Relaxed crystal structures

Ni5GeAs (P4/mmm), relaxed in r2SCAN:
{"group": "P4/mmm", "cell": {"a": 3.63, "c": 6.332}, "sites": [["Ni", "1a", 0, 0, 0], ["Ni", "4i", 0, 0.5, 0.2686], ["Ge", "1c", 0.5, 0.5, 0], ["As", "1b", 0, 0, 0.5]]}

TaNi5Zn2 (P4/mmm), relaxed in r2SCAN:
{"group": "P4/mmm", "cell": {"a": 3.676, "c": 6.997}, "sites": [["Ta", "1a", 0, 0, 0], ["Ni", "1c", 0.5, 0.5, 0], ["Ni", "4i", 0, 0.5, 0.251], ["Zn", "1b", 0, 0, 0.5], ["Zn", "1d", 0.5, 0.5, 0.5]]}
